Relaxed structures from a DFT study of Si2 adsorbed on Al/Sc-terminated Al3Sc(111)

They can include metastable forms and reference structures, such as a clean host or a free molecule. Learned potentials proposed many of the starting structures, and made any amorphous part.

A slab (Al48Sc16Si2), relaxed in rev-vdW-DF2 with the first 32 atoms held:
66
Lattice="11.5808 0 0 -5.7904 10.0292 0 0 0 22.5" pbc="T T F"
Sc 0 0 6
Al 2.895 0 6
Sc 5.79 0 6
Al 8.686 0 6
Al -1.448 2.507 6
Al 1.448 2.507 6
Al 4.343 2.507 6
Al 7.238 2.507 6
Sc -2.895 5.015 6
Al 0 5.015 6
Sc 2.895 5.015 6
Al 5.79 5.015 6
Al -4.343 7.522 6
Al -1.448 7.522 6
Al 1.448 7.522 6
Al 4.343 7.522 6
Al 1.448 0.836 8.364
Al 4.343 0.836 8.364
Al 7.238 0.836 8.364
Al 10.133 0.836 8.364
Sc 0 3.343 8.364
Al 2.895 3.343 8.364
Sc 5.79 3.343 8.364
Al 8.686 3.343 8.364
Al -1.448 5.85 8.364
Al 1.448 5.85 8.364
Al 4.343 5.85 8.364
Al 7.238 5.85 8.364
Sc -2.895 8.358 8.364
Al 0 8.358 8.364
Sc 2.895 8.358 8.364
Al 5.79 8.358 8.364
Sc 2.89 1.673 10.721
Sc 8.676 1.673 10.738
Sc -0.017 6.68 10.703
Al 2.904 6.709 10.743
Sc 5.781 6.684 10.738
Al 1.467 9.195 10.746
Al -0.005 1.708 10.777
Al 5.78 1.704 10.781
Al -1.43 4.163 10.762
Al 1.431 4.171 10.771
Al 4.357 4.163 10.77
Al 7.214 4.171 10.766
Al -2.904 6.719 10.769
Al -4.316 9.177 10.775
Al -1.468 9.187 10.777
Al 4.307 9.177 10.774
Al 1.346 7.463 13.007
Sc 0.025 0.014 13.059
Sc 5.829 0.012 13.124
Sc -2.885 5.025 13.061
Sc 2.924 5.039 13.119
Al 7.224 2.567 13.214
Al -0.006 4.974 13.222
Al 5.828 4.965 13.201
Al -1.487 7.538 13.217
Al 8.738 0.032 13.254
Al -1.416 2.522 13.277
Al 1.443 2.516 13.273
Al 4.376 2.527 13.261
Al -4.313 7.555 13.27
Al 4.401 7.553 13.256
Al -2.89 10.021 13.269
Si 2.64 6.829 15.061
Si 1.455 8.891 15.055

A slab (Al48Sc16Si2), relaxed in rev-vdW-DF2 with the first 32 atoms held:
66
Lattice="11.5808 0 0 -5.7904 10.0292 0 0 0 22.5" pbc="T T F"
Sc 0 0 6
Al 2.895 0 6
Sc 5.79 0 6
Al 8.686 0 6
Al -1.448 2.507 6
Al 1.448 2.507 6
Al 4.343 2.507 6
Al 7.238 2.507 6
Sc -2.895 5.015 6
Al 0 5.015 6
Sc 2.895 5.015 6
Al 5.79 5.015 6
Al -4.343 7.522 6
Al -1.448 7.522 6
Al 1.448 7.522 6
Al 4.343 7.522 6
Al 1.448 0.836 8.364
Al 4.343 0.836 8.364
Al 7.238 0.836 8.364
Al 10.133 0.836 8.364
Sc 0 3.343 8.364
Al 2.895 3.343 8.364
Sc 5.79 3.343 8.364
Al 8.686 3.343 8.364
Al -1.448 5.85 8.364
Al 1.448 5.85 8.364
Al 4.343 5.85 8.364
Al 7.238 5.85 8.364
Sc -2.895 8.358 8.364
Al 0 8.358 8.364
Sc 2.895 8.358 8.364
Al 5.79 8.358 8.364
Sc 2.889 1.685 10.749
Sc 8.671 1.667 10.705
Al -2.86 6.624 10.664
Sc 0.005 6.683 10.74
Al -4.379 9.26 10.666
Al -0.02 1.692 10.809
Al 5.783 1.716 10.783
Al -1.446 4.16 10.799
Al 1.399 4.157 10.775
Al 4.338 4.164 10.753
Al 7.219 4.156 10.782
Al 2.875 6.695 10.753
Sc 5.772 6.679 10.76
Al -1.493 9.172 10.793
Al 1.476 9.177 10.775
Al 4.304 9.194 10.785
Al -4.081 7.675 12.696
Sc 5.823 0.02 13.056
Sc 2.869 5.002 13.067
Al 5.753 4.836 13.204
Sc -2.944 5.104 13.162
Al 4.162 7.586 13.186
Sc -5.739 9.94 13.162
Al 8.687 0.022 13.252
Al 2.964 0.099 13.294
Al -1.437 2.52 13.273
Al 1.397 2.52 13.268
Al 4.364 2.511 13.3
Al 7.266 2.505 13.256
Al -0.016 4.967 13.255
Al -1.329 7.533 13.275
Al 1.456 7.542 13.282
Si 6.146 6.908 14.647
Si -3.223 8.161 14.983

A slab (Al48Sc16Si2), relaxed in rev-vdW-DF2 with the first 32 atoms held:
66
Lattice="11.5808 0 0 -5.7904 10.0292 0 0 0 22.5" pbc="T T F"
Sc 0 0 6
Al 2.895 0 6
Sc 5.79 0 6
Al 8.686 0 6
Al -1.448 2.507 6
Al 1.448 2.507 6
Al 4.343 2.507 6
Al 7.238 2.507 6
Sc -2.895 5.015 6
Al 0 5.015 6
Sc 2.895 5.015 6
Al 5.79 5.015 6
Al -4.343 7.522 6
Al -1.448 7.522 6
Al 1.448 7.522 6
Al 4.343 7.522 6
Al 1.448 0.836 8.364
Al 4.343 0.836 8.364
Al 7.238 0.836 8.364
Al 10.133 0.836 8.364
Sc 0 3.343 8.364
Al 2.895 3.343 8.364
Sc 5.79 3.343 8.364
Al 8.686 3.343 8.364
Al -1.448 5.85 8.364
Al 1.448 5.85 8.364
Al 4.343 5.85 8.364
Al 7.238 5.85 8.364
Sc -2.895 8.358 8.364
Al 0 8.358 8.364
Sc 2.895 8.358 8.364
Al 5.79 8.358 8.364
Al 5.822 1.641 10.701
Sc 8.697 1.659 10.705
Al 4.328 4.226 10.701
Sc -0.015 6.682 10.721
Sc 5.781 6.706 10.713
Al -0.006 1.686 10.759
Sc 2.92 1.688 10.804
Al -1.426 4.164 10.762
Al 1.42 4.183 10.759
Al 7.187 4.152 10.796
Al -2.902 6.723 10.77
Al 2.877 6.704 10.796
Al -4.337 9.189 10.76
Al -1.459 9.179 10.752
Al 1.45 9.179 10.788
Al 4.291 9.17 10.758
Al 4.777 2.769 12.949
Sc -2.894 5.018 13.047
Sc 5.71 0.053 13.111
Sc 2.898 4.932 13.112
Sc 5.702 9.983 13.061
Al 1.212 2.549 13.172
Al 10.08 2.527 13.234
Al -1.46 7.502 13.247
Al 7.213 7.478 13.247
Al -2.985 9.804 13.173
Al 2.817 9.966 13.248
Al 7.366 2.477 13.298
Al -0.03 5.013 13.254
Al 5.821 5.142 13.325
Al 1.424 7.522 13.277
Al 4.252 7.494 13.258
Si 3.29 1.884 14.585
Si 1.308 0.769 15.142

A slab (Al48Sc16Si2), relaxed in rev-vdW-DF2 with the first 32 atoms held:
66
Lattice="11.5808 0 0 -5.7904 10.0292 0 0 0 22.5" pbc="T T F"
Sc 0 0 6
Al 2.895 0 6
Sc 5.79 0 6
Al 8.686 0 6
Al -1.448 2.507 6
Al 1.448 2.507 6
Al 4.343 2.507 6
Al 7.238 2.507 6
Sc -2.895 5.015 6
Al 0 5.015 6
Sc 2.895 5.015 6
Al 5.79 5.015 6
Al -4.343 7.522 6
Al -1.448 7.522 6
Al 1.448 7.522 6
Al 4.343 7.522 6
Al 1.448 0.836 8.364
Al 4.343 0.836 8.364
Al 7.238 0.836 8.364
Al 10.133 0.836 8.364
Sc 0 3.343 8.364
Al 2.895 3.343 8.364
Sc 5.79 3.343 8.364
Al 8.686 3.343 8.364
Al -1.448 5.85 8.364
Al 1.448 5.85 8.364
Al 4.343 5.85 8.364
Al 7.238 5.85 8.364
Sc -2.895 8.358 8.364
Al 0 8.358 8.364
Sc 2.895 8.358 8.364
Al 5.79 8.358 8.364
Sc 2.889 1.679 10.739
Sc 8.682 1.681 10.738
Al 4.35 4.161 10.745
Al 7.224 4.16 10.741
Sc -0.004 6.69 10.723
Sc 5.787 6.703 10.703
Al -0.006 1.696 10.766
Al 5.787 1.713 10.774
Al -1.427 4.175 10.769
Al 1.415 4.172 10.781
Al -2.897 6.706 10.771
Al 2.891 6.708 10.777
Al -4.321 9.186 10.762
Al -1.482 9.18 10.777
Al 1.475 9.179 10.774
Al 4.31 9.185 10.768
Al 5.79 5.128 13.004
Sc 2.904 4.976 13.124
Sc 8.678 4.979 13.119
Sc 0 10.002 13.058
Sc 5.787 10.015 13.062
Al -1.385 2.501 13.2
Al 1.389 2.49 13.214
Al -4.312 7.546 13.222
Al 4.311 7.547 13.218
Al 4.338 2.444 13.259
Al 7.24 2.442 13.258
Al -0.001 4.976 13.261
Al -1.457 7.522 13.274
Al 1.457 7.522 13.27
Al -2.892 9.995 13.275
Al 2.881 9.986 13.268
Si 4.607 4.329 15.057
Si 6.985 4.336 15.061
